Relaxed surfaces of CsN30Y30 (C2/m)

Miller indices refer to the conventional cell with roughly a = 10.9 Å, b = 4.9 Å, c = 35.2 Å, beta = 103.3°. A slab's termination, or an adsorbate's site, needn't be the most stable one. Unless it was free, the lattice is the bulk crystal's, which may come from another functional.

A (010) slab (5 Cs, 150 N and 150 Y atoms), relaxed in r2SCAN+rVV10 with the first 61 atoms held:
305
Lattice="10.9955 0 0 -3.1401 34.4962 0 0 0 26.1033" pbc="T T F"
Cs 0 0 13.052
N 2.809 1.15 13.052
Y 8.081 1.334 13.052
Y 4.471 2.677 13.052
N 9.963 2.685 13.052
N 6.751 3.349 13.052
Y 1.156 3.577 13.052
N 3.381 4.693 13.052
Y 8.87 4.727 13.052
N 0.12 5.731 13.052
Y 5.573 5.862 13.052
Y 2.267 6.897 13.052
N 7.755 6.865 13.052
N 4.489 7.927 13.052
Y 9.971 8.007 13.052
N 1.175 9.049 13.052
Y 6.679 9.095 13.052
N 8.879 10.126 13.052
Y 3.374 10.18 13.052
N 5.573 11.232 13.052
Y 0.079 11.265 13.052
N 2.279 12.321 13.052
Y 7.775 12.358 13.052
N -1.023 13.419 13.052
Y 4.477 13.441 13.052
Y 1.178 14.53 13.052
N 6.676 14.511 13.052
N 3.377 15.607 13.052
Y 8.876 15.617 13.052
N 0.079 16.7 13.052
Y 5.577 16.705 13.052
Y 2.279 17.791 13.052
N 7.776 17.796 13.052
Y -1.021 18.879 13.052
N 4.479 18.889 13.052
N 1.179 19.985 13.052
Y 6.677 19.966 13.052
Y 3.378 21.055 13.052
N 8.879 21.077 13.052
Y 0.08 22.138 13.052
N 5.576 22.175 13.052
Y 7.776 23.231 13.052
N 2.282 23.264 13.052
Y 4.482 24.316 13.052
N -1.024 24.37 13.052
Y 1.176 25.401 13.052
N 6.681 25.448 13.052
Y -2.116 26.489 13.052
N 3.366 26.569 13.052
N 0.1 27.631 13.052
Y 5.588 27.599 13.052
Y 2.282 28.634 13.052
N 7.736 28.766 13.052
Y -1.015 29.769 13.052
N 4.475 29.803 13.052
Y 6.699 30.919 13.052
N 1.104 31.147 13.052
N -2.107 31.811 13.052
Y 3.385 31.819 13.052
Y -0.225 33.162 13.052
N 5.047 33.347 13.052
Cs 0 0 6.712
Y 4.438 2.673 8.243
Y 8.882 4.664 8.245
Y 2.259 6.861 8.241
Y 9.973 7.976 8.242
Y 6.683 9.086 8.245
Y 3.374 10.16 8.238
Y 0.079 11.251 8.239
Y 7.777 12.351 8.239
Y 4.476 13.433 8.238
Y 1.178 14.524 8.237
Y 8.876 15.615 8.238
Y 5.577 16.704 8.237
Y 2.279 17.793 8.237
Y -1.021 18.881 8.238
Y 6.677 19.972 8.237
Y 3.379 21.064 8.238
Y 0.079 22.146 8.239
Y 7.777 23.246 8.239
Y 4.482 24.336 8.238
Y 1.172 25.411 8.245
Y -2.117 26.52 8.242
Y 5.597 27.635 8.241
Y -1.027 29.832 8.245
Y 3.418 31.823 8.243
N 9.991 2.585 8.321
N 6.752 3.291 8.336
Y 1.14 3.515 8.304
N 3.403 4.662 8.261
N 0.12 5.688 8.305
Y 5.579 5.858 8.262
N 7.766 6.817 8.273
N 4.496 7.909 8.286
N 1.176 9.016 8.27
N 8.881 10.104 8.278
N 5.576 11.214 8.273
N 2.28 12.307 8.275
N -1.023 13.408 8.272
N 6.678 14.504 8.274
N 3.377 15.603 8.273
N 0.08 16.699 8.273
N 7.776 17.797 8.273
N 4.479 18.893 8.273
N 1.178 19.992 8.274
N 8.878 21.088 8.272
N 5.576 22.189 8.275
N 2.279 23.282 8.273
N -1.026 24.392 8.278
N 6.679 25.48 8.27
N 3.359 26.587 8.286
N 0.089 27.68 8.273
Y 2.277 28.639 8.262
N 7.736 28.808 8.305
N 4.453 29.835 8.261
Y 6.716 30.981 8.304
N 1.103 31.205 8.336
N -2.135 31.911 8.321
N 2.73 1.155 8.368
Y 8.144 1.31 8.394
Y -0.288 33.186 8.394
N 5.126 33.341 8.368
Cs 5.498 0 9.961
N 4.448 2.652 10.611
N 1.238 3.43 10.619
Y 6.674 3.508 10.641
Y 3.379 4.718 10.63
N 8.897 4.671 10.599
Y 0.08 5.824 10.627
N 5.607 5.756 10.598
N 2.266 6.868 10.592
Y 7.771 6.872 10.618
N 9.982 7.939 10.593
Y 4.475 7.993 10.621
Y 1.18 9.077 10.616
N 6.679 9.054 10.591
N 3.379 10.137 10.59
Y 8.874 10.163 10.617
N 0.078 11.237 10.589
Y 5.577 11.257 10.617
Y 2.277 12.346 10.615
N 7.777 12.329 10.59
Y -1.02 13.434 10.616
N 4.477 13.423 10.589
N 1.179 14.515 10.59
Y 6.676 14.525 10.616
Y 3.378 15.614 10.615
N 8.875 15.61 10.59
Y 0.079 16.703 10.615
N 5.577 16.701 10.59
N 2.278 17.795 10.59
Y 7.776 17.793 10.615
N -1.02 18.886 10.59
Y 4.478 18.883 10.615
Y 1.179 19.971 10.616
N 6.677 19.981 10.59
N 3.379 21.073 10.589
Y 8.876 21.062 10.616
N 0.078 22.167 10.59
Y 5.578 22.15 10.615
Y 2.278 23.24 10.617
N 7.778 23.26 10.589
Y -1.018 24.333 10.617
N 4.477 24.359 10.59
N 1.177 25.442 10.591
Y 6.676 25.419 10.616
Y 3.381 26.503 10.621
N -2.127 26.557 10.593
Y 0.085 27.625 10.618
N 5.59 27.629 10.592
N 2.248 28.74 10.598
Y 7.776 28.673 10.627
N -1.042 29.825 10.599
Y 4.477 29.779 10.63
Y 1.182 30.989 10.641
N 6.618 31.066 10.619
N 3.408 31.844 10.611
N 8.171 1.241 10.657
Y 2.543 1.306 10.655
Y 10 2.62 10.658
Y -2.145 31.877 10.658
Y 5.313 33.191 10.655
N -0.316 33.255 10.657
N 8.171 1.241 15.446
Y 2.543 1.306 15.449
Y 10 2.62 15.446
Y -2.145 31.877 15.446
Y 5.313 33.191 15.449
N -0.316 33.255 15.446
N 4.448 2.652 15.492
N 1.238 3.43 15.484
Y 6.674 3.508 15.462
Y 3.379 4.718 15.473
N 8.897 4.671 15.505
Y 0.08 5.824 15.476
N 5.607 5.756 15.505
N 2.266 6.868 15.511
Y 7.771 6.872 15.485
N 9.982 7.939 15.511
Y 4.475 7.993 15.482
Y 1.18 9.077 15.488
N 6.679 9.054 15.512
N 3.379 10.137 15.513
Y 8.874 10.163 15.486
N 0.078 11.237 15.514
Y 5.577 11.257 15.487
Y 2.277 12.346 15.488
N 7.777 12.329 15.513
Y -1.02 13.434 15.488
N 4.477 13.423 15.514
N 1.179 14.515 15.514
Y 6.676 14.525 15.488
Y 3.378 15.614 15.488
N 8.875 15.61 15.514
Y 0.079 16.703 15.488
N 5.577 16.701 15.514
N 2.278 17.795 15.514
Y 7.776 17.793 15.488
N -1.02 18.886 15.514
Y 4.478 18.883 15.488
Y 1.179 19.971 15.488
N 6.677 19.981 15.514
N 3.379 21.073 15.514
Y 8.876 21.062 15.488
N 0.078 22.167 15.513
Y 5.578 22.15 15.488
Y 2.278 23.24 15.487
N 7.778 23.26 15.514
Y -1.018 24.333 15.486
N 4.477 24.359 15.513
N 1.177 25.442 15.512
Y 6.676 25.419 15.488
Y 3.381 26.503 15.482
N -2.127 26.557 15.511
Y 0.085 27.625 15.485
N 5.59 27.629 15.511
N 2.248 28.74 15.505
Y 7.776 28.673 15.476
N -1.042 29.825 15.505
Y 4.477 29.779 15.473
Y 1.182 30.989 15.462
N 6.618 31.066 15.484
N 3.408 31.844 15.492
Cs 5.498 0 16.143
N 2.73 1.155 17.735
Y 8.144 1.31 17.709
Y -0.288 33.186 17.709
N 5.126 33.341 17.735
N 9.991 2.585 17.782
N 6.752 3.291 17.767
Y 1.14 3.515 17.8
N 3.403 4.662 17.843
N 0.12 5.688 17.798
Y 5.579 5.858 17.842
N 7.766 6.817 17.83
N 4.496 7.909 17.818
N 1.176 9.016 17.834
N 8.881 10.104 17.826
N 5.576 11.214 17.831
N 2.28 12.307 17.829
N -1.023 13.408 17.831
N 6.678 14.504 17.829
N 3.377 15.603 17.83
N 0.08 16.699 17.83
N 7.776 17.797 17.83
N 4.479 18.893 17.83
N 1.178 19.992 17.829
N 8.878 21.088 17.831
N 5.576 22.189 17.829
N 2.279 23.282 17.831
N -1.026 24.392 17.826
N 6.679 25.48 17.834
N 3.359 26.587 17.818
N 0.089 27.68 17.83
Y 2.277 28.639 17.842
N 7.736 28.808 17.798
N 4.453 29.835 17.843
Y 6.716 30.981 17.8
N 1.103 31.205 17.767
N -2.135 31.911 17.782
Y 4.438 2.673 17.86
Y 8.882 4.664 17.858
Y 2.259 6.861 17.862
Y 9.973 7.976 17.862
Y 6.683 9.086 17.858
Y 3.374 10.16 17.865
Y 0.079 11.251 17.865
Y 7.777 12.351 17.864
Y 4.476 13.433 17.865
Y 1.178 14.524 17.866
Y 8.876 15.615 17.865
Y 5.577 16.704 17.866
Y 2.279 17.793 17.866
Y -1.021 18.881 17.865
Y 6.677 19.972 17.866
Y 3.379 21.064 17.865
Y 0.079 22.146 17.864
Y 7.777 23.246 17.865
Y 4.482 24.336 17.865
Y 1.172 25.411 17.858
Y -2.117 26.52 17.862
Y 5.597 27.635 17.862
Y -1.027 29.832 17.858
Y 3.418 31.823 17.86
Cs 0 0 19.391

A (10-2) slab (3 Cs, 90 N and 90 Y atoms), relaxed in r2SCAN+rVV10 with the first 82 atoms held:
183
Lattice="4.8616 0 0 0 37.28 0 0 0 31.7712" pbc="T T F"
Y 0 31.055 12.6
N 2.431 31.084 12.583
N 0 33.522 12.773
Y 2.431 33.481 12.797
N 2.431 35.953 12.947
Y 0 35.927 12.968
N 0 1.109 13.163
Y 2.431 1.074 13.168
Cs 2.431 6.254 13.342
Y 0 9.121 13.277
N 2.431 9.13 13.279
Y 0 3.387 13.407
N 2.431 3.377 13.405
N 0 11.399 13.521
Y 2.431 11.434 13.516
N 2.431 13.835 13.737
Y 0 13.86 13.716
N 0 16.266 13.911
Y 2.431 16.306 13.887
Y 0 18.732 14.084
N 2.431 18.703 14.101
N 0 21.144 14.288
Y 2.431 21.163 14.277
Y 0 23.593 14.469
N 2.431 23.585 14.474
N 0 26.026 14.661
Y 2.431 26.022 14.662
N 2.431 28.469 14.847
Y 0 28.451 14.855
N 0 30.912 15.035
Y 2.431 30.878 15.048
Y 0 33.309 15.236
N 2.431 33.361 15.223
N 0 8.337 15.394
Y 2.431 35.736 15.43
N 0 35.816 15.415
Y 2.431 8.593 15.534
Y 0 0.858 15.635
N 2.431 0.996 15.626
Y 2.431 3.382 15.768
N 0 3.63 15.772
N 2.431 10.962 15.999
Y 0 11.21 16.003
N 0 13.596 16.145
Y 2.431 13.734 16.136
Y 0 5.999 16.238
Y 0 16.136 16.341
N 2.431 6.255 16.377
N 2.431 16.056 16.356
N 0 18.511 16.548
Y 2.431 18.563 16.535
Y 0 20.994 16.723
N 2.431 20.96 16.736
N 0 23.404 16.924
Y 2.431 23.421 16.917
N 2.431 25.846 17.111
Y 0 25.85 17.109
N 0 28.288 17.297
Y 2.431 28.279 17.302
Y 0 30.709 17.494
N 2.431 30.729 17.483
Y 2.431 33.14 17.687
N 0 33.169 17.67
Y 0 35.566 17.884
N 2.431 35.606 17.86
N 0 0.757 18.034
Y 2.431 0.732 18.055
N 2.431 3.193 18.25
Y 0 3.158 18.255
Cs 0 8.338 18.429
N 0 11.215 18.367
Y 2.431 11.205 18.364
N 0 5.462 18.492
Y 2.431 5.471 18.494
Y 0 13.518 18.603
N 2.431 13.484 18.609
N 0 15.919 18.825
Y 2.431 15.945 18.803
Y 0 18.391 18.975
N 2.431 18.35 18.998
N 0 20.788 19.188
Y 2.431 20.817 19.171
Cs 0 3.97 7.132
N 0 6.98 8.217
Y 2.431 7.036 8.155
Y 0 9.303 8.543
N 2.431 9.284 8.567
Y 2.431 11.743 8.728
N 0 11.731 8.776
Y 0 14.204 8.889
N 2.431 14.174 8.942
N 0 16.614 9.129
Y 2.431 16.645 9.086
Y 0 19.086 9.276
N 2.431 19.06 9.317
N 0 21.506 9.505
Y 2.431 21.523 9.465
N 2.431 23.95 9.695
Y 0 23.956 9.655
Y 2.431 26.386 9.844
N 0 26.394 9.883
Y 0 28.813 10.031
N 2.431 28.839 10.072
N 2.431 6.269 10.235
Y 2.431 31.244 10.221
Y 0 6.332 10.338
N 0 31.287 10.262
Y 0 33.669 10.414
N 2.431 33.731 10.447
Y 2.431 36.109 10.596
N 0 36.205 10.643
Y 0 1.27 10.773
N 2.431 1.381 10.795
N 0 8.891 10.877
Y 2.431 9.032 10.92
Y 2.431 3.747 11.011
N 2.431 11.525 11.049
N 0 3.889 11.103
Y 0 11.61 11.074
N 0 13.987 11.252
Y 2.431 14.031 11.27
N 2.431 16.442 11.444
Y 0 16.469 11.463
N 0 18.89 11.631
Y 2.431 18.909 11.652
Y 0 21.342 11.844
N 2.431 21.332 11.821
N 0 23.772 12.01
Y 2.431 23.775 12.035
Y 0 26.206 12.226
N 2.431 26.21 12.198
N 0 28.646 12.384
Y 2.431 28.635 12.416
Y 0 23.237 19.355
N 2.431 23.226 19.387
Y 2.431 25.666 19.546
N 0 25.662 19.573
Y 0 28.097 19.737
N 2.431 28.1 19.76
N 0 30.539 19.948
Y 2.431 30.53 19.928
Y 0 32.964 20.121
N 2.431 32.98 20.137
N 0 35.426 20.324
Y 2.431 35.405 20.309
Y 0 0.565 20.502
N 2.431 0.601 20.512
N 2.431 10.691 20.629
Y 2.431 2.992 20.698
N 0 3.055 20.72
Y 0 10.844 20.752
Y 0 5.592 20.863
N 2.431 5.678 20.885
N 0 13.201 20.974
Y 2.431 13.311 21.006
N 2.431 15.662 21.128
Y 0 15.76 21.173
N 0 18.139 21.324
Y 2.431 18.2 21.358
Y 2.431 8.296 21.501
N 2.431 20.584 21.509
N 0 8.292 21.551
Y 0 20.626 21.551
N 0 23.031 21.699
Y 2.431 23.058 21.741
Y 0 25.485 21.927
N 2.431 25.475 21.887
N 0 27.919 22.075
Y 2.431 27.916 22.117
Y 0 30.35 22.307
N 2.431 30.361 22.264
N 0 32.803 22.452
Y 2.431 32.789 22.496
N 2.431 35.244 22.638
Y 0 35.231 22.686
N 0 0.401 22.826
Y 2.431 0.392 22.881
N 2.431 2.829 22.99
Y 0 2.851 23.039
N 0 5.292 23.204
Y 2.431 5.279 23.233
N 2.431 7.528 23.564
Y 0 7.552 23.646

A (40-9) slab (5 Cs, 150 N and 150 Y atoms), relaxed in r2SCAN+rVV10 with the first 122 atoms held:
305
Lattice="4.8616 0 0 -2.4308 76.8133 0 0 0 29.234" pbc="T T F"
N 0 9.465 12.823
Y 2.431 9.73 12.945
N 0 49.732 13.129
Y 2.431 49.722 13.128
Y 0 12.372 13.24
N 0 14.762 13.225
Y 2.431 14.899 13.206
Y 0 52.046 13.213
N 2.431 52.012 13.221
N 2.431 12.124 13.253
N 2.431 17.231 13.272
Y 0 17.31 13.251
N 0 19.693 13.301
Y 2.431 19.745 13.284
N 2.431 22.149 13.326
Y 0 22.183 13.311
Y 2.431 24.618 13.343
N 0 54.456 13.275
Y 2.431 54.481 13.252
Y 0 56.932 13.261
N 2.431 56.894 13.287
N 0 59.338 13.315
Y 2.431 59.366 13.297
Y 0 61.804 13.328
N 2.431 61.786 13.34
N 0 24.6 13.352
N 2.431 27.05 13.376
Y 0 27.054 13.375
N 0 29.498 13.401
Y 2.431 29.49 13.406
Y 0 31.928 13.437
N 2.431 31.946 13.425
N 0 34.394 13.45
Cs 0 46.866 13.383
N 0 64.234 13.364
Y 2.431 64.242 13.359
Y 0 66.678 13.39
N 2.431 66.682 13.389
N 0 69.132 13.413
Y 2.431 69.114 13.422
N 2.431 71.583 13.439
N 2.431 2.156 13.54
Y 2.431 4.546 13.525
N 0 4.794 13.512
Y 2.431 34.365 13.468
Y 0 36.799 13.504
N 2.431 36.838 13.478
N 0 39.275 13.49
Y 2.431 39.251 13.513
N 2.431 41.72 13.544
Y 0 71.549 13.454
N 0 74.038 13.464
Y 2.431 73.987 13.481
Y 0 76.422 13.514
N 2.431 76.5 13.493
Y 0 2.019 13.559
Y 0 41.686 13.552
N 0 44 13.636
Y 2.431 44.01 13.637
Y 0 7.188 13.82
N 2.431 7.453 13.942
N 2.431 49.081 15.292
Y 0 49.345 15.414
N 0 12.534 15.598
Y 2.431 12.524 15.597
Y 0 14.848 15.682
N 2.431 14.814 15.69
N 0 17.258 15.744
Y 2.431 17.282 15.721
Y 0 19.734 15.73
N 0 51.74 15.722
Y 2.431 51.987 15.709
N 2.431 54.377 15.694
Y 0 54.515 15.675
N 0 56.846 15.741
Y 2.431 56.925 15.72
N 2.431 19.696 15.756
N 0 22.14 15.784
Y 2.431 22.168 15.766
Y 0 24.606 15.797
N 2.431 24.587 15.809
N 0 27.036 15.833
Y 2.431 27.043 15.828
N 2.431 59.309 15.77
Y 0 59.36 15.753
N 0 61.764 15.795
Y 2.431 61.798 15.78
Y 0 64.233 15.812
N 2.431 64.215 15.821
N 0 66.665 15.845
Y 2.431 66.669 15.844
Cs 0 9.668 15.851
Y 0 29.48 15.859
N 2.431 29.484 15.858
N 0 31.934 15.882
Y 2.431 31.916 15.891
Y 0 34.351 15.923
N 2.431 34.384 15.908
N 0 36.84 15.933
Y 2.431 36.789 15.95
Y 0 69.105 15.875
N 2.431 69.113 15.87
Y 2.431 71.543 15.906
N 0 71.561 15.894
Y 0 73.981 15.937
N 2.431 74.009 15.919
N 0 76.453 15.947
N 0 2.077 15.959
Y 2.431 2.053 15.982
Y 0 4.488 16.021
N 2.431 4.522 16.013
Y 0 39.224 15.983
N 2.431 39.302 15.962
Y 2.431 41.634 16.028
N 0 41.771 16.009
Y 0 44.161 15.994
N 2.431 44.409 15.981
Y 2.431 76.415 15.973
N 0 6.802 16.105
Y 2.431 6.811 16.106
Y 2.431 46.803 16.289
N 0 47.068 16.411
Cs 2.431 44.173 7.32
N 2.431 47.242 8.23
Y 0 47.287 8.161
N 0 49.56 8.422
Y 2.431 49.579 8.398
Y 0 52.032 8.412
Y 2.431 54.501 8.411
Y 0 56.95 8.446
N 2.431 52.021 8.465
N 0 54.467 8.467
N 2.431 56.914 8.492
N 0 59.366 8.518
Y 2.431 59.398 8.474
Y 0 61.842 8.501
N 2.431 61.814 8.545
Y 2.431 64.281 8.53
N 0 64.261 8.573
Y 0 66.716 8.559
N 2.431 66.705 8.601
N 0 69.144 8.63
Y 2.431 69.146 8.588
Y 0 71.57 8.619
Y 2.431 73.986 8.649
Y 0 1.965 8.691
N 2.431 2.002 8.732
Y 2.431 4.211 8.721
N 2.431 71.578 8.661
N 0 74.005 8.69
Y 0 76.386 8.686
N 2.431 76.407 8.729
N 0 4.269 8.785
Cs 2.431 7.485 9.564
N 0 46.602 10.274
Y 2.431 46.73 10.382
Y 0 10.136 10.713
N 2.431 10.153 10.737
N 2.431 49.316 10.748
N 0 51.963 10.744
Y 2.431 12.43 10.839
Y 0 49.495 10.788
Y 2.431 52.064 10.763
N 2.431 54.438 10.786
Y 0 54.49 10.799
N 0 56.901 10.813
Y 2.431 56.934 10.83
N 2.431 59.355 10.839
N 0 12.43 10.89
Y 0 14.863 10.866
N 2.431 14.876 10.918
N 0 17.301 10.927
Y 2.431 17.32 10.868
Y 0 19.759 10.91
Y 2.431 22.202 10.939
Y 0 59.38 10.857
N 0 61.803 10.867
Y 2.431 61.819 10.888
N 2.431 64.247 10.896
Y 0 64.258 10.918
N 0 66.689 10.924
Y 2.431 66.694 10.948
Y 0 4.408 11.047
N 2.431 4.385 11.005
N 2.431 19.737 10.957
N 0 22.181 10.983
Y 0 24.645 10.967
N 2.431 24.625 11.011
N 0 27.071 11.04
Y 2.431 27.085 10.997
Y 0 29.525 11.027
Y 0 69.127 10.979
N 2.431 69.128 10.954
N 0 71.565 10.984
Y 2.431 71.556 11.011
Y 0 73.979 11.045
N 2.431 74 11.02
N 0 76.428 11.046
Y 2.431 2.016 11.134
N 0 2.064 11.102
N 2.431 29.519 11.068
N 0 31.968 11.096
Y 2.431 31.964 11.056
Y 0 34.404 11.085
N 2.431 34.423 11.126
Y 2.431 36.836 11.115
N 0 36.874 11.149
Y 0 39.283 11.134
Y 2.431 41.729 11.147
Y 2.431 76.406 11.074
N 2.431 39.351 11.18
N 0 41.804 11.172
Y 0 44.206 11.212
N 2.431 44.309 11.301
N 2.431 12.218 17.899
Y 0 12.326 18.016
N 0 14.722 18.065
Y 2.431 14.793 18.093
Y 0 17.247 18.098
N 2.431 17.181 18.054
N 0 19.659 18.085
Y 2.431 19.694 18.119
Y 0 22.129 18.149
N 2.431 22.11 18.108
N 0 24.565 18.138
N 0 54.47 18.131
Y 2.431 54.518 18.1
Y 2.431 24.569 18.178
Y 0 27.008 18.207
N 2.431 27.014 18.165
Y 2.431 29.448 18.237
N 0 29.462 18.194
N 2.431 31.908 18.223
Y 0 52.127 18.187
N 2.431 52.149 18.228
Y 0 56.941 18.16
N 2.431 56.919 18.188
N 0 59.347 18.213
Y 2.431 59.368 18.189
Y 0 61.791 18.223
N 2.431 61.782 18.249
Y 0 31.889 18.267
Y 2.431 34.331 18.295
N 0 34.353 18.251
Y 0 36.774 18.324
N 2.431 36.797 18.277
N 0 39.232 18.307
N 2.431 41.657 18.316
N 0 44.103 18.343
N 0 64.219 18.279
Y 2.431 64.22 18.255
Y 0 66.653 18.286
N 2.431 66.658 18.309
N 0 69.099 18.337
Y 2.431 69.089 18.317
Y 0 71.528 18.347
Y 0 2.048 18.435
N 2.431 2.093 18.443
Y 2.431 39.213 18.366
Y 0 41.67 18.369
Y 2.431 44.104 18.396
N 2.431 71.543 18.365
N 0 73.99 18.392
Y 2.431 73.968 18.378
Y 0 76.415 18.405
N 2.431 76.444 18.418
Y 2.431 4.479 18.471
N 0 4.563 18.489
Y 0 7.064 18.454
N 2.431 7.196 18.478
Y 0 46.397 18.521
N 2.431 46.38 18.499
Y 2.431 9.851 18.915
N 0 9.922 18.978
Cs 2.431 49.051 19.665
N 0 52.265 20.449
Y 2.431 52.323 20.513
N 2.431 54.531 20.502
Y 0 54.569 20.543
N 0 56.94 20.506
Y 2.431 56.961 20.547
N 2.431 59.341 20.544
Y 0 59.361 20.585
N 0 61.768 20.573
Y 2.431 61.777 20.615
Y 0 64.201 20.646
N 2.431 64.201 20.604
N 0 66.641 20.632
Y 2.431 66.632 20.675
Y 0 69.067 20.704
N 2.431 69.083 20.66
N 0 71.528 20.688
Y 2.431 71.507 20.733
N 2.431 73.975 20.714
N 0 76.422 20.739
Y 2.431 2.037 20.823
N 0 2.052 20.764
Y 0 4.505 20.819
N 2.431 4.484 20.767
Y 2.431 6.95 20.838
N 0 6.962 20.81
Y 0 73.951 20.76
Y 2.431 76.4 20.788
N 2.431 9.217 21.018
Y 0 9.251 21.099

A (20-5) slab (3 Cs, 90 N and 90 Y atoms), relaxed in r2SCAN+rVV10 with the first 61 atoms held:
183
Lattice="4.8616 0 0 -2.4308 39.692 0 0 0 30.0004" pbc="T T F"
Y 2.431 37.155 12.997
N 0 37.402 12.968
Y 2.431 0.118 13.127
N 0 0.39 13.232
Y 0 34.635 13.187
N 2.431 34.771 13.161
Y 2.431 32.226 13.293
N 0 32.303 13.267
Y 0 29.794 13.411
N 2.431 29.844 13.392
N 0 27.392 13.519
Y 2.431 27.359 13.536
N 2.431 24.944 13.646
Y 0 24.927 13.655
N 0 22.498 13.774
Y 2.431 22.494 13.776
Y 0 20.06 13.895
N 2.431 20.052 13.902
N 0 17.608 14.03
Y 2.431 17.625 14.017
Y 0 15.19 14.137
N 2.431 15.163 14.157
N 0 12.722 14.282
Y 2.431 12.759 14.253
Y 0 10.311 14.396
N 2.431 10.289 14.421
N 0 7.845 14.519
Y 2.431 7.879 14.509
Y 0 5.554 14.569
N 2.431 5.564 14.569
Cs 2.431 2.719 15
N 0 39.567 15.431
Y 2.431 39.576 15.432
Y 0 37.252 15.491
N 2.431 37.286 15.482
N 0 34.842 15.58
Y 2.431 34.82 15.604
Y 0 32.372 15.748
N 2.431 32.409 15.719
N 0 29.967 15.843
Y 2.431 29.94 15.864
Y 0 27.506 15.984
N 2.431 27.523 15.971
N 0 25.078 16.099
Y 2.431 25.071 16.105
Y 0 22.637 16.225
N 2.431 22.633 16.227
Y 2.431 20.204 16.345
N 0 20.187 16.354
N 2.431 17.739 16.481
Y 0 17.772 16.464
N 0 15.286 16.609
Y 2.431 15.337 16.589
N 2.431 12.827 16.733
Y 0 12.905 16.708
N 0 5.048 16.768
N 0 10.36 16.84
Y 2.431 10.496 16.813
Y 2.431 5.32 16.874
N 2.431 7.729 17.032
Y 0 7.976 17.004
Y 2.431 36.53 8.226
Y 0 34.285 8.334
N 0 36.593 8.278
N 2.431 34.326 8.373
N 0 31.92 8.518
Y 2.431 31.896 8.477
Cs 0 0.223 8.577
Y 0 29.497 8.588
N 2.431 29.52 8.629
Y 2.431 27.084 8.708
Y 0 24.662 8.829
N 0 27.096 8.751
N 2.431 24.665 8.871
N 0 22.229 8.994
Y 2.431 22.235 8.951
Y 0 19.804 9.074
N 2.431 19.79 9.118
N 0 17.35 9.243
Y 2.431 17.37 9.197
Y 0 14.934 9.322
Y 2.431 12.496 9.448
N 2.431 14.91 9.368
N 0 12.469 9.496
N 2.431 10.037 9.621
Y 0 10.063 9.568
Y 2.431 7.622 9.72
N 0 2.863 9.797
Y 2.431 2.929 9.76
Y 0 5.208 9.822
N 0 7.607 9.764
N 2.431 5.18 9.854
N 2.431 36.843 10.493
Y 0 36.878 10.525
N 0 34.535 10.733
N 2.431 32.083 10.829
Y 2.431 34.486 10.768
Y 0 32.062 10.858
Y 2.431 29.638 10.98
N 0 29.658 10.955
Y 0 27.217 11.098
N 2.431 27.225 11.07
N 0 24.791 11.192
Y 2.431 24.791 11.217
Y 0 22.361 11.337
N 2.431 22.355 11.314
N 0 19.918 11.438
Y 2.431 19.929 11.459
Y 0 17.494 11.581
N 2.431 17.479 11.562
N 0 15.038 11.687
Y 2.431 15.06 11.703
Y 0 12.62 11.83
N 2.431 12.594 11.815
N 2.431 2.56 11.942
N 0 10.141 11.942
Y 0 2.519 12.014
Y 2.431 10.181 11.954
N 2.431 7.692 12.051
Y 0 7.753 12.066
N 0 5.102 12.208
Y 2.431 5.179 12.233
N 0 0.337 17.793
Y 2.431 0.26 17.767
N 0 37.439 17.949
Y 2.431 37.378 17.935
Y 0 2.92 17.987
Y 0 34.95 18.046
N 2.431 2.879 18.059
N 2.431 34.99 18.058
N 0 32.536 18.186
Y 2.431 32.511 18.17
Y 0 30.071 18.297
N 2.431 30.093 18.313
Y 2.431 27.636 18.42
N 0 27.651 18.438
Y 0 25.202 18.542
N 2.431 25.213 18.562
N 0 22.775 18.686
Y 2.431 22.77 18.663
Y 0 20.34 18.784
N 2.431 20.34 18.808
N 0 17.906 18.93
Y 2.431 17.914 18.903
Y 0 15.493 19.02
N 2.431 15.473 19.046
Y 2.431 13.068 19.142
Y 0 10.645 19.233
N 0 13.048 19.171
N 2.431 10.596 19.267
N 0 8.288 19.508
Y 2.431 8.252 19.475
N 2.431 0.259 20.146
Y 0 0.231 20.179
Y 2.431 2.51 20.24
N 0 2.576 20.204
N 2.431 37.524 20.236
Y 0 37.509 20.281
N 0 35.094 20.38
Y 2.431 35.068 20.433
N 2.431 32.662 20.505
N 0 30.221 20.632
Y 0 32.635 20.552
Y 2.431 30.197 20.678
Y 0 27.761 20.804
N 2.431 27.781 20.758
N 0 25.34 20.883
Y 2.431 25.327 20.927
Y 0 22.896 21.049
N 2.431 22.902 21.006
N 0 20.466 21.13
N 2.431 18.035 21.25
Y 2.431 20.469 21.171
Y 0 18.047 21.292
Cs 0 5.216 21.423
N 0 15.611 21.372
Y 2.431 15.633 21.412
Y 0 13.235 21.523
N 2.431 13.211 21.483
N 0 10.805 21.628
N 2.431 8.537 21.722
Y 2.431 10.846 21.666
Y 0 8.601 21.774
